Relaxed point defects in ZnMoN2 (P63/mmc)

Each is one defect in a periodic cell, named by the atoms that it adds and removes. Nearby atoms may have rearranged, and its site needn't be the most stable one. Unless it was free, the lattice is the bulk crystal's, which may come from another functional.

One N vacancy (Mo24N47Zn24, charge -3), loosely relaxed in r2SCAN:
95
Lattice="8.713 5.0305 0 0 10.0609 0 0 0 10.8089" pbc="T T T"
Zn 4.309 2.497 0.013
Zn 2.871 4.997 0.01
Zn 5.781 5.007 0.005
Zn 4.383 7.528 0.013
Zn 1.438 7.58 0.012
Zn 2.912 10.048 0.007
Zn 5.828 10.04 0.015
Zn 8.707 10.09 0.006
Zn 7.266 12.616 0.009
Zn 1.29 2.432 0.102
Zn 8.705 5.203 0.094
Zn 7.373 7.474 0.106
N 1.455 4.238 1.381
N 4.342 4.194 1.41
N 2.898 6.709 1.41
N 5.774 6.699 1.384
N 1.484 9.194 1.391
N 4.366 9.217 1.41
N 7.251 9.257 1.385
N 2.945 11.724 1.392
N 5.805 11.742 1.41
N 8.704 11.749 1.41
N 7.223 14.226 1.38
Mo 8.709 15.058 2.643
Mo 1.483 2.537 2.651
Mo 2.891 5.038 2.709
Mo 5.806 5.038 2.694
Mo 4.351 7.54 2.711
Mo 1.453 7.55 2.709
Mo 7.228 7.566 2.674
Mo 2.912 10.057 2.698
Mo 5.809 10.069 2.712
Mo 8.705 10.062 2.696
Mo 4.354 12.572 2.71
Mo 7.248 12.584 2.708
N 8.712 6.708 3.912
N 1.432 4.211 4.014
N 4.35 4.191 4.003
N 7.236 4.202 4.01
N 2.897 6.707 4.008
N 5.788 6.688 4.013
N 1.474 9.229 4.009
N 4.357 9.222 4.007
N 7.266 9.251 4.014
N 2.911 11.714 4.011
N 5.806 11.745 4.008
N 8.71 11.746 4.003
Zn -0.001 0.03 5.344
Zn 1.427 2.504 5.347
Zn 4.337 2.506 5.394
Zn 0 5.042 5.386
Zn 2.889 5.022 5.392
Zn 5.801 5.027 5.385
Zn 4.364 7.543 5.395
Zn 7.269 7.543 5.359
Zn 1.451 7.568 5.394
Zn 2.902 10.063 5.386
Zn 5.815 10.06 5.395
Zn 7.262 12.597 5.392
N 1.447 0.843 6.812
N 0 3.345 6.81
N 2.901 3.352 6.812
N 5.803 3.354 6.813
N 1.45 5.874 6.815
N 4.354 5.87 6.812
N 7.269 5.876 6.808
N 0.001 8.389 6.811
N 2.909 8.382 6.815
N 5.812 8.383 6.816
N 4.361 10.897 6.815
N 7.259 10.902 6.813
Mo 0.001 0.002 8.111
Mo 1.453 2.514 8.113
Mo 4.354 2.516 8.108
Mo -0.001 5.033 8.1
Mo 2.901 5.031 8.107
Mo 5.808 5.03 8.099
Mo 1.451 7.548 8.108
Mo 4.359 7.544 8.11
Mo 7.259 7.547 8.113
Mo 2.903 10.061 8.102
Mo 5.812 10.06 8.111
Mo 7.26 12.579 8.106
N 1.45 0.84 9.405
N 0.002 3.347 9.406
N 2.898 3.35 9.406
N 5.804 3.357 9.393
N 1.447 5.873 9.393
N 4.356 5.862 9.393
N 7.267 5.871 9.403
N 0 8.394 9.405
N 2.91 8.385 9.396
N 5.818 8.379 9.403
N 4.358 10.895 9.398
N 7.266 10.905 9.394

One N vacancy (Mo24N47Zn24, charge -1), loosely relaxed in r2SCAN:
95
Lattice="8.713 5.0305 0 0 10.0609 0 0 0 10.8089" pbc="T T T"
Zn 4.289 2.497 0.009
Zn 2.861 4.993 0.005
Zn 8.662 5.1 0.04
Zn 7.283 7.506 0.003
Zn 1.431 7.573 0.007
Zn 5.813 10.04 0.005
Zn 2.904 10.06 0.005
Zn 8.708 10.085 0.002
Zn 7.237 12.591 0.001
Zn 1.281 2.444 0.12
N 2.919 1.69 1.416
N 1.474 4.231 1.405
N 4.352 4.194 1.416
N 7.228 4.183 1.379
N 0.001 6.71 1.402
N 2.905 6.722 1.403
N 5.819 6.682 1.37
N 4.359 9.228 1.393
N 7.289 9.183 1.393
N 1.423 9.259 1.409
N 5.814 11.728 1.405
Mo 1.492 2.562 2.716
Mo 0.026 5.027 2.696
Mo 5.812 5.025 2.696
Mo 8.653 5.031 2.686
Mo 2.917 5.053 2.712
Mo 7.277 7.482 2.655
Mo 1.452 7.566 2.7
Mo 4.367 7.552 2.685
Mo 5.825 10.046 2.695
Mo 2.907 10.083 2.696
Mo 4.373 12.574 2.711
Mo 7.264 12.57 2.697
N 0.011 1.677 3.965
N 1.46 4.229 4.013
N 4.369 4.197 4.01
N 0.011 6.714 3.991
N 2.915 6.731 3.993
N 5.83 6.717 3.984
N 1.471 9.238 4.011
N 4.37 9.222 3.98
N 7.282 9.212 3.995
N 2.936 11.72 4.014
N 5.826 11.728 3.995
N 7.265 14.249 4.004
Zn 0.031 0.022 5.386
Zn 1.461 2.515 5.396
Zn 2.903 5.037 5.404
Zn 5.815 5.037 5.398
Zn 1.462 7.565 5.396
Zn 4.373 7.555 5.391
Zn 7.298 7.554 5.371
Zn 2.914 10.054 5.395
Zn 5.823 10.056 5.39
Zn 8.708 10.073 5.394
Zn 4.358 12.57 5.402
Zn 7.273 12.588 5.398
N 1.445 0.847 6.824
N 0.001 3.351 6.816
N 2.897 3.355 6.819
N 5.8 3.354 6.812
N 1.442 5.875 6.814
N 4.349 5.873 6.808
N 7.259 5.872 6.806
N 2.9 8.389 6.818
N 5.801 8.388 6.81
N 4.351 10.896 6.817
N 7.254 10.901 6.813
N 8.707 13.416 6.816
Mo 1.448 2.519 8.125
Mo 4.345 2.515 8.108
Mo 2.893 5.034 8.107
Mo 5.8 5.032 8.1
Mo 8.704 5.032 8.109
Mo 4.347 7.546 8.105
Mo 7.253 7.547 8.1
Mo 1.443 7.55 8.109
Mo 2.892 10.065 8.113
Mo 5.801 10.061 8.107
Mo 8.704 10.062 8.106
Mo 7.25 12.578 8.107
N 1.429 0.85 9.421
N 2.893 3.354 9.406
N 5.795 3.356 9.392
N 1.439 5.872 9.396
N 4.348 5.866 9.393
N 7.259 5.871 9.395
N 2.895 8.387 9.4
N 5.803 8.38 9.4
N 8.708 8.375 9.41
N 4.349 10.897 9.399
N 7.254 10.898 9.399
N 8.701 13.421 9.406
Zn 5.753 4.995 10.804
Zn 4.349 7.521 10.806

One Mo vacancy (Mo23N48Zn24, charge -4, atomic moments summing to 1.8 μB), loosely relaxed in r2SCAN:
95
Lattice="8.713 5.0305 0 0 10.0609 0 0 0 10.8089" pbc="T T T"
Zn 4.371 2.527 0.006
Zn 0 5.016 0.008
Zn 4.347 7.558 0.009
Zn 8.704 5.024 1.275
N 2.896 1.673 1.4
N 7.074 4.089 1.363
N 1.459 4.229 1.398
N 4.319 4.185 1.408
N 0.001 6.745 1.412
N 2.939 6.687 1.404
N 5.843 6.691 1.411
N 8.702 6.898 1.365
N 1.612 9.119 1.366
N 4.395 9.21 1.399
N 7.257 9.263 1.408
N 5.784 11.712 1.407
Mo 4.332 2.502 2.699
Mo 1.479 2.563 2.7
Mo 2.898 5.032 2.699
Mo 5.748 4.991 2.699
Mo 0.005 5.07 2.699
Mo 1.525 7.528 2.699
Mo 4.396 7.531 2.7
Mo 7.282 7.617 2.699
Mo 2.959 10.057 2.7
Mo 5.808 10.055 2.7
Mo 7.203 12.542 2.7
N 2.896 1.672 3.999
N 7.074 4.088 4.037
N 1.461 4.229 4.001
N 4.321 4.183 3.99
N 0.002 6.745 3.987
N 2.941 6.685 3.995
N 5.843 6.691 3.986
N 8.703 6.897 4.036
N 1.613 9.117 4.032
N 4.396 9.208 4.001
N 7.26 9.262 3.991
N 5.785 11.71 3.993
Zn 8.704 15.084 4.118
Zn 1.39 2.422 5.418
Zn 4.364 2.525 5.392
Zn 2.896 5.033 5.402
Zn 5.914 5.043 5.425
Zn 7.308 7.446 5.424
Zn 1.388 7.642 5.426
Zn 4.339 7.559 5.393
Zn 2.787 10.063 5.417
Zn 5.801 10.062 5.402
Zn 8.71 10.051 5.391
Zn 7.312 12.673 5.427
N 1.462 0.846 6.839
N 5.792 3.345 6.822
N 0.002 3.374 6.823
N 2.904 3.357 6.804
N 1.453 5.875 6.804
N 4.36 5.871 6.801
N 7.254 5.873 6.841
N 2.921 8.378 6.822
N 5.814 8.382 6.802
N 4.356 10.899 6.804
N 7.262 10.902 6.802
N 8.712 13.408 6.841
Mo 0.001 0.002 8.104
Mo 1.461 2.52 8.105
Mo 4.351 2.513 8.104
Mo 0.002 5.039 8.104
Mo 2.906 5.034 8.105
Mo 5.805 5.036 8.104
Mo 1.45 7.543 8.104
Mo 4.363 7.545 8.105
Mo 7.257 7.549 8.104
Mo 2.909 10.068 8.105
Mo 5.81 10.062 8.104
Mo 7.262 12.571 8.104
N 1.463 0.845 9.37
N 5.794 3.344 9.387
N 0.004 3.373 9.387
N 2.905 3.356 9.407
N 1.454 5.876 9.406
N 4.362 5.871 9.407
N 7.256 5.872 9.365
N 0 8.378 9.367
N 2.921 8.377 9.386
N 5.816 8.382 9.405
N 4.357 10.899 9.406
N 7.264 10.901 9.407
Zn 1.396 2.421 10.792
Zn 2.898 5.035 10.807
Zn 5.918 5.039 10.781
Zn 7.314 7.445 10.782
Zn 1.394 7.643 10.782
Zn 2.792 10.062 10.792
Zn 5.804 10.063 10.807
Zn 7.319 12.672 10.782

One Mo vacancy (Mo23N48Zn24, charge -3, atomic moments summing to 0.9 μB), loosely relaxed in r2SCAN:
95
Lattice="8.713 5.0305 0 0 10.0609 0 0 0 10.8089" pbc="T T T"
Zn 4.368 2.526 0.005
Zn 4.348 7.554 0.002
Zn 8.709 10.05 0.005
Zn 8.708 5.029 1.277
N 2.871 1.662 1.412
N 7.077 4.093 1.364
N 1.458 4.232 1.41
N 4.322 4.18 1.415
N 2.941 6.684 1.406
N 5.846 6.686 1.409
N 8.706 6.908 1.371
N 1.62 9.121 1.367
N 4.391 9.206 1.406
N 7.255 9.267 1.41
N 5.778 11.712 1.414
N 8.708 11.783 1.416
Mo 4.317 2.494 2.7
Mo 1.445 2.585 2.7
Mo 2.903 5.032 2.7
Mo 5.754 4.997 2.699
Mo 0.001 5.08 2.7
Mo 1.532 7.526 2.698
Mo 4.4 7.525 2.699
Mo 7.271 7.621 2.7
Mo 2.957 10.025 2.7
Mo 5.805 10.055 2.7
Mo 7.192 12.554 2.699
N 2.87 1.661 3.987
N 7.076 4.092 4.037
N 1.459 4.233 3.99
N 4.323 4.179 3.985
N 2.942 6.684 3.993
N 5.846 6.685 3.987
N 8.705 6.909 4.03
N 1.618 9.121 4.027
N 4.391 9.205 3.993
N 7.256 9.267 3.99
N 5.779 11.71 3.987
N 8.709 11.784 3.984
Zn 8.705 5.031 4.11
Zn 1.391 2.417 5.431
Zn 4.362 2.524 5.394
Zn 2.898 5.032 5.406
Zn 5.918 5.042 5.434
Zn 7.308 7.446 5.431
Zn 1.388 7.643 5.431
Zn 4.339 7.556 5.398
Zn 2.782 10.064 5.43
Zn 5.8 10.065 5.407
Zn 8.706 10.053 5.395
Zn 7.315 12.677 5.435
N 1.463 0.844 6.841
N 0.007 3.375 6.822
N 2.908 3.355 6.803
N 1.457 5.871 6.804
N 4.363 5.869 6.803
N 7.26 5.873 6.841
N 0.003 8.376 6.841
N 2.923 8.378 6.824
N 5.816 8.383 6.803
N 4.359 10.899 6.804
N 7.264 10.901 6.804
N 5.795 13.404 6.822
Mo 1.464 2.517 8.104
Mo 0.004 5.041 8.104
Mo 2.909 5.032 8.104
Mo 5.811 5.035 8.103
Mo 1.453 7.542 8.104
Mo 4.367 7.544 8.104
Mo 7.262 7.548 8.103
Mo 0.005 10.06 8.104
Mo 2.911 10.067 8.105
Mo 5.813 10.061 8.104
Mo 4.352 12.572 8.104
Mo 7.266 12.572 8.104
N 1.462 0.844 9.368
N 0.007 3.375 9.387
N 2.908 3.355 9.408
N 1.457 5.871 9.406
N 4.365 5.869 9.404
N 7.26 5.874 9.364
N 0.004 8.377 9.368
N 2.924 8.376 9.385
N 5.817 8.382 9.404
N 4.36 10.9 9.406
N 7.264 10.901 9.406
N 5.795 13.405 9.385
Zn 1.396 2.417 10.78
Zn 2.901 5.034 10.803
Zn 5.923 5.039 10.772
Zn 7.314 7.444 10.775
Zn 1.395 7.642 10.776
Zn 2.789 10.064 10.779
Zn 5.803 10.064 10.802
Zn 7.32 12.674 10.775

One Mo vacancy (Mo23N48Zn24, charge -5, atomic moments summing to 0.9 μB), loosely relaxed in r2SCAN:
95
Lattice="8.713 5.0305 0 0 10.0609 0 0 0 10.8089" pbc="T T T"
Zn 4.374 2.53 0.013
Zn 2.899 5.036 0.004
Zn 4.343 7.556 0.016
Zn 8.709 10.042 0.014
Zn 5.802 10.066 0.004
Zn 0.003 10.061 1.302
N 2.894 1.672 1.401
N 7.086 4.097 1.366
N 1.461 4.228 1.395
N 4.315 4.183 1.399
N 2.932 6.684 1.401
N 5.833 6.694 1.411
N 8.708 6.907 1.365
N 1.621 9.125 1.356
N 4.39 9.213 1.399
N 7.249 9.265 1.4
N 5.78 11.713 1.396
N 8.711 11.752 1.401
Mo 4.334 2.504 2.7
Mo 1.473 2.57 2.701
Mo 2.901 5.032 2.699
Mo 5.75 4.991 2.699
Mo 0.002 5.058 2.699
Mo 1.489 7.506 2.699
Mo 4.384 7.533 2.699
Mo 7.264 7.618 2.699
Mo 2.955 10.051 2.7
Mo 5.805 10.062 2.7
Mo 7.221 12.533 2.7
N 2.892 1.67 3.998
N 7.086 4.095 4.036
N 1.462 4.229 4.003
N 4.317 4.18 4
N 2.933 6.682 3.998
N 5.83 6.695 3.987
N 8.709 6.908 4.037
N 1.62 9.124 4.041
N 4.391 9.212 4
N 7.253 9.264 3.999
N 5.781 11.711 4.003
N 8.712 11.754 3.997
Zn 0.001 0.002 4.095
Zn 1.393 2.417 5.415
Zn 4.37 2.527 5.385
Zn 2.897 5.033 5.396
Zn 5.918 5.041 5.413
Zn 7.308 7.448 5.413
Zn 1.387 7.643 5.412
Zn 4.335 7.558 5.384
Zn 8.707 10.043 5.385
Zn 2.783 10.065 5.413
Zn 5.801 10.065 5.396
Zn 7.316 12.679 5.416
N 1.462 0.847 6.84
N 5.795 3.346 6.823
N 0.003 3.375 6.823
N 2.906 3.356 6.805
N 1.455 5.875 6.806
N 4.363 5.87 6.801
N 7.255 5.876 6.838
N 0.001 8.375 6.84
N 2.924 8.377 6.824
N 5.814 8.384 6.801
N 4.356 10.899 6.806
N 7.263 10.903 6.805
Mo 0.001 0.001 8.104
Mo 1.462 2.52 8.105
Mo 4.352 2.513 8.104
Mo 0.003 5.04 8.104
Mo 2.908 5.034 8.104
Mo 5.808 5.036 8.103
Mo 1.454 7.543 8.104
Mo 4.365 7.545 8.104
Mo 7.257 7.55 8.103
Mo 2.91 10.067 8.104
Mo 5.811 10.062 8.104
Mo 7.264 12.571 8.104
N 1.463 0.845 9.37
N 0.005 3.373 9.385
N 2.908 3.355 9.405
N 1.456 5.875 9.405
N 4.365 5.87 9.404
N 7.257 5.875 9.367
N 0.003 8.375 9.37
N 2.926 8.375 9.384
N 5.816 8.382 9.404
N 4.356 10.898 9.405
N 7.265 10.902 9.406
N 5.797 13.407 9.385
Zn 1.399 2.418 10.797
Zn 5.925 5.036 10.792
Zn 7.316 7.445 10.792
Zn 1.396 7.643 10.795
Zn 2.79 10.064 10.795
Zn 7.322 12.674 10.797

One interstitial N atom (Mo24N49Zn24, charge +1), loosely relaxed in r2SCAN:
97
Lattice="8.713 5.0305 0 0 10.0609 0 0 0 10.8089" pbc="T T T"
Zn 0.009 4.983 0
Zn 5.86 5.045 0
Zn 2.967 5.075 0.013
Zn 1.461 7.479 0.017
Zn 2.868 10.085 0.009
Zn 7.256 12.501 0.014
Zn 4.418 12.605 0.018
N 0.276 2.26 1.282
N 8.345 6.171 1.276
N 4.388 4.19 1.433
N 0.019 6.684 1.431
N 2.928 6.71 1.432
N 5.779 6.722 1.395
N 1.455 9.184 1.441
N 4.359 9.224 1.409
N 7.235 9.245 1.396
N 5.818 11.717 1.433
N 2.94 11.755 1.441
N 1.553 4.269 1.467
N 7.244 14.125 1.468
Mo 0.03 5.033 2.714
Mo 5.825 5.005 2.713
Mo 2.951 5.051 2.736
Mo 1.483 7.522 2.728
Mo 4.373 7.547 2.705
Mo 7.251 7.555 2.657
Mo 5.82 10.049 2.705
Mo 2.918 10.053 2.708
Mo 7.266 12.523 2.737
Mo 4.392 12.565 2.729
Mo 1.562 2.575 2.767
Mo 0.003 9.936 2.77
N 0.021 1.665 3.95
N 1.48 4.222 4.036
N 4.389 4.193 4.012
N 0.019 6.681 4.013
N 2.944 6.715 4.018
N 5.837 6.702 3.974
N 1.487 9.194 4.026
N 4.374 9.215 3.993
N 7.281 9.202 3.975
N 2.947 11.723 4.025
N 5.822 11.701 4.02
N 7.248 14.213 4.038
Zn 1.454 2.51 5.427
Zn 0.002 5.037 5.42
Zn 2.906 5.034 5.432
Zn 5.805 5.025 5.419
Zn 1.457 7.546 5.426
Zn 4.369 7.547 5.411
Zn 7.282 7.533 5.366
Zn 2.928 10.047 5.415
Zn 0.006 10.063 5.429
Zn 5.813 10.051 5.411
Zn 4.359 12.573 5.427
Zn 7.259 12.572 5.432
N 1.429 0.85 6.812
N 2.887 3.368 6.818
N 5.782 3.356 6.822
N 1.436 5.889 6.821
N 4.333 5.884 6.812
N 7.237 5.878 6.788
N 2.879 8.4 6.825
N 5.779 8.4 6.793
N 8.693 8.397 6.787
N 4.329 10.912 6.825
N 7.235 10.91 6.813
N 8.69 13.42 6.819
Mo 1.42 2.53 8.095
Mo 4.332 2.526 8.115
Mo 2.882 5.049 8.11
Mo 5.779 5.043 8.099
Mo 8.682 5.048 8.095
Mo 1.43 7.559 8.115
Mo 4.325 7.562 8.103
Mo 7.234 7.56 8.063
Mo 2.874 10.077 8.117
Mo 5.778 10.077 8.103
Mo 8.688 10.075 8.099
Mo 7.231 12.584 8.111
N 1.425 0.851 9.411
N 2.904 3.382 9.389
N 5.796 3.367 9.41
N 1.433 5.871 9.409
N 4.341 5.886 9.4
N 7.217 5.886 9.356
N 2.876 8.396 9.415
N 5.777 8.401 9.373
N 8.675 8.41 9.356
N 4.332 10.916 9.414
N 7.238 10.901 9.399
N 8.686 13.398 9.389
Zn 1.628 2.615 10.714
Zn 7.149 7.611 10.701
Zn 0.005 9.859 10.713
Zn 4.317 7.581 10.8
Zn 5.762 10.08 10.8

One interstitial N atom (Mo24N49Zn24, charge +3), loosely relaxed in r2SCAN:
97
Lattice="8.713 5.0305 0 0 10.0609 0 0 0 10.8089" pbc="T T T"
N 4.356 4.157 1.413
N 1.397 4.318 1.381
N 2.925 6.675 1.409
N 5.838 6.658 1.411
N 8.668 6.784 1.386
N 1.501 9.147 1.39
N 4.436 9.109 1.373
N 7.242 9.255 1.408
N 5.779 11.752 1.413
N 8.687 11.784 1.413
N 7.307 14.276 1.419
N 2.796 1.618 1.52
Mo 1.31 2.86 2.698
Mo 2.909 5.049 2.7
Mo 5.84 5.004 2.7
Mo 4.418 7.441 2.7
Mo 1.468 7.513 2.701
Mo 7.241 7.569 2.7
Mo 3.144 9.759 2.701
Mo 5.825 10.05 2.7
Mo 0.034 10.073 2.702
Mo 8.657 10.159 2.7
N 1.972 11.193 2.704
Mo 4.366 12.577 2.701
Mo 7.253 12.61 2.7
N 2.795 1.618 3.883
N 4.358 4.156 3.988
N 1.398 4.315 4.018
N 2.927 6.675 3.992
N 5.841 6.657 3.987
N 8.668 6.784 4.014
N 1.503 9.146 4.014
N 4.439 9.108 4.026
N 7.243 9.255 3.989
N 5.781 11.752 3.988
N 8.687 11.782 3.987
N 7.308 14.275 3.982
Zn 2.923 5.037 5.427
Zn 8.695 5.021 5.424
Zn 5.834 5.065 5.417
Zn 1.463 7.527 5.42
Zn 4.358 7.523 5.433
Zn 7.251 7.559 5.421
Zn 5.826 10.071 5.429
Zn 8.699 10.072 5.431
Zn 7.31 12.577 5.418
Zn 1.404 2.493 5.451
Zn 2.858 10.027 5.454
Zn 4.486 12.649 5.46
N 1.447 0.836 6.809
N 2.904 3.341 6.789
N 0 3.363 6.814
N 5.828 3.366 6.816
N 1.453 5.874 6.811
N 4.36 5.865 6.81
N 7.264 5.872 6.816
N 0.005 8.387 6.817
N 2.911 8.38 6.818
N 5.811 8.385 6.814
N 4.343 10.905 6.791
N 7.257 10.907 6.811
Mo 0.001 0.002 8.106
Mo 1.452 2.518 8.103
Mo 4.35 2.513 8.104
Mo -0.001 5.037 8.104
Mo 2.901 5.029 8.103
Mo 5.812 5.037 8.104
Mo 1.456 7.548 8.105
Mo 4.361 7.545 8.105
Mo 7.263 7.552 8.104
Mo 2.904 10.06 8.105
Mo 5.804 10.062 8.104
Mo 7.267 12.578 8.105
N 1.447 0.837 9.402
N 2.904 3.341 9.416
N 0.002 3.363 9.391
N 5.828 3.365 9.394
N 1.454 5.872 9.395
N 4.36 5.864 9.398
N 7.265 5.872 9.394
N 0.005 8.387 9.394
N 2.911 8.38 9.395
N 5.813 8.384 9.396
N 4.344 10.907 9.418
N 7.258 10.906 9.4
Zn 1.396 2.493 10.756
Zn 4.481 2.589 10.75
Zn 2.916 5.038 10.78
Zn 8.689 5.02 10.788
Zn 5.829 5.067 10.791
Zn 1.457 7.53 10.79
Zn 4.353 7.524 10.776
Zn 7.246 7.561 10.788
Zn 2.855 10.03 10.758
Zn 5.82 10.069 10.779
Zn 8.694 10.073 10.776
Zn 7.303 12.578 10.793

One interstitial N atom (Mo24N49Zn24, charge -1), loosely relaxed in r2SCAN:
97
Lattice="8.713 5.0305 0 0 10.0609 0 0 0 10.8089" pbc="T T T"
Zn 4.208 2.445 0.017
Zn 5.722 4.986 0.014
Zn 2.864 5.123 0.014
Zn 4.422 7.516 0.015
Zn 7.382 7.47 0.025
Zn 1.426 7.69 0.018
Zn 5.857 10.009 0.014
Zn 8.695 10.147 0.015
Zn 7.152 12.557 0.014
Zn 1.434 2.708 0.068
Zn 8.54 4.942 0.071
Zn 3.049 9.963 0.076
N 1.463 4.192 1.437
N 4.358 4.178 1.424
N 0.013 6.714 1.424
N 2.91 6.713 1.424
N 5.829 6.7 1.422
N 4.366 9.218 1.436
N 7.277 9.212 1.422
N 5.808 11.731 1.425
N 7.266 14.246 1.437
N 8.671 6.734 1.552
N 1.466 9.161 1.55
N 2.964 11.759 1.55
Mo 0.01 5.022 2.721
Mo 2.924 5.022 2.721
Mo 5.821 5.03 2.721
Mo 4.366 7.536 2.72
Mo 5.821 10.06 2.721
Mo 7.279 12.569 2.721
Mo 1.465 2.51 2.757
Mo 1.465 7.523 2.754
Mo 7.259 7.55 2.756
Mo 0.013 10.056 2.757
Mo 2.918 10.056 2.76
Mo 4.385 12.578 2.754
N 1.464 4.201 4.019
N 4.379 4.205 4.022
N 0.001 6.683 4.021
N 2.927 6.684 4.02
N 5.799 6.702 4.021
N 4.38 9.209 4.021
N 7.261 9.237 4.02
N 5.842 11.732 4.02
N 7.26 14.242 4.019
N 8.705 6.714 4.054
N 1.464 9.198 4.053
N 2.933 11.742 4.054
Zn 1.463 2.523 5.38
Zn -0.001 5.038 5.421
Zn 2.916 5.043 5.42
Zn 5.803 5.03 5.421
Zn 1.455 7.53 5.423
Zn 4.369 7.536 5.419
Zn 7.26 7.548 5.426
Zn 2.918 10.055 5.384
Zn 5.824 10.056 5.419
Zn 4.374 12.584 5.424
Zn 7.257 12.562 5.419
Zn 8.712 15.08 5.379
N 1.442 0.844 6.681
N 2.936 3.398 6.782
N 5.805 3.361 6.835
N 1.444 5.866 6.834
N 4.348 5.872 6.844
N 7.195 5.89 6.786
N 2.908 8.332 6.782
N 5.792 8.393 6.832
N 8.662 8.429 6.786
N 4.402 10.92 6.782
N 7.253 10.904 6.843
N 8.689 13.364 6.781
Mo 1.441 2.555 7.986
Mo 8.673 5.019 7.987
Mo 2.921 10.049 7.985
Mo 4.345 2.52 8.107
Mo 2.896 5.035 8.122
Mo 5.797 5.038 8.123
Mo 4.343 7.549 8.12
Mo 1.44 7.551 8.107
Mo 7.247 7.553 8.108
Mo 5.799 10.069 8.12
Mo 8.699 10.067 8.122
Mo 7.252 12.578 8.121
N 1.442 0.844 9.052
N 0.021 3.332 9.369
N 2.863 3.331 9.368
N 5.791 3.352 9.422
N 1.442 5.883 9.423
N 4.347 5.873 9.43
N 7.29 5.861 9.368
N 2.888 8.429 9.367
N 5.803 8.385 9.421
N 4.308 10.888 9.366
N 7.25 10.903 9.431
N 8.71 13.46 9.366
N 1.44 0.843 10.392

One interstitial N atom (Mo24N49Zn24, charge -3), loosely relaxed in r2SCAN:
97
Lattice="8.713 5.0305 0 0 10.0609 0 0 0 10.8089" pbc="T T T"
Zn 1.437 2.498 0.03
Zn 2.917 5.032 0.046
Zn 5.831 5.036 0.017
Zn 7.277 7.537 0.025
Zn 5.842 10.037 0.001
Zn 8.703 10.054 0.022
Zn 4.47 12.593 0.018
Zn 7.329 12.605 0.017
N 1.125 8.982 1.282
N 4.576 9.069 1.328
N 0.059 1.684 1.397
N 7.196 4.169 1.401
N 1.414 4.308 1.432
N 4.359 4.273 1.41
N 5.898 6.663 1.398
N 2.901 6.781 1.426
N 7.271 9.205 1.421
N 5.761 11.747 1.421
N 8.589 11.665 1.409
N 2.922 1.996 1.592
Mo 2.826 9.325 2.281
Mo 2.888 5.126 2.741
Mo 5.837 5.051 2.734
Mo 1.264 7.454 2.703
Mo 4.531 7.484 2.718
Mo 7.29 7.528 2.717
Mo 5.82 10.069 2.701
Mo 8.631 10.084 2.74
N 2.502 11.193 2.67
Mo 7.208 12.561 2.725
Mo 8.641 15.013 2.679
Mo 4.445 2.693 2.763
Mo 1.423 2.765 2.764
N 1.38 9.173 3.936
N 0.041 1.686 4.02
N 2.918 1.818 3.952
N 7.25 4.189 4.037
N 2.896 6.74 4.033
N 4.359 9.231 3.955
N 7.232 9.213 4.026
N 5.787 11.752 4.036
N 1.407 4.307 4.069
N 4.364 4.289 4.08
N 5.891 6.694 4.071
N 8.619 11.708 4.072
Zn 2.897 10.073 5.164
Zn 0.02 0.014 5.361
Zn 1.413 2.536 5.442
Zn 4.44 2.571 5.448
Zn 2.911 5.094 5.426
Zn 5.832 5.085 5.432
Zn 1.47 7.586 5.366
Zn 4.333 7.597 5.372
Zn 7.282 7.559 5.406
Zn 5.773 10.049 5.379
Zn 8.689 10.098 5.441
Zn 7.277 12.601 5.41
N 2.903 3.345 6.825
N 5.807 3.356 6.83
N 1.452 5.855 6.834
N 4.355 5.861 6.836
N 7.261 5.864 6.822
N 2.905 8.38 6.775
N 5.812 8.377 6.806
N 8.712 8.386 6.83
N 1.462 10.897 6.765
N 4.351 10.905 6.784
N 7.256 10.887 6.828
N 8.709 13.404 6.788
Mo 2.901 10.053 8.045
Mo 1.452 2.504 8.116
Mo 2.902 5.025 8.133
Mo 5.805 5.028 8.123
Mo 1.445 7.543 8.08
Mo 4.356 7.539 8.09
Mo 7.263 7.536 8.109
Mo 5.802 10.05 8.094
Mo 8.709 10.058 8.127
Mo 4.345 12.566 8.118
Mo 7.258 12.569 8.104
Mo 8.709 15.077 8.077
N 0 3.344 9.417
N 1.451 5.877 9.415
N 4.352 5.878 9.412
N 7.273 5.859 9.4
N 2.903 8.39 9.358
N 5.815 8.371 9.372
N 1.457 10.884 9.371
N 4.345 10.887 9.383
N 7.245 10.893 9.41
N 5.809 13.406 9.409
N 8.702 13.405 9.353
N 2.9 3.326 9.452
Zn 2.923 10.146 10.721
Zn 8.712 5.037 10.781
Zn 1.496 7.513 10.762
Zn 4.365 7.534 10.794
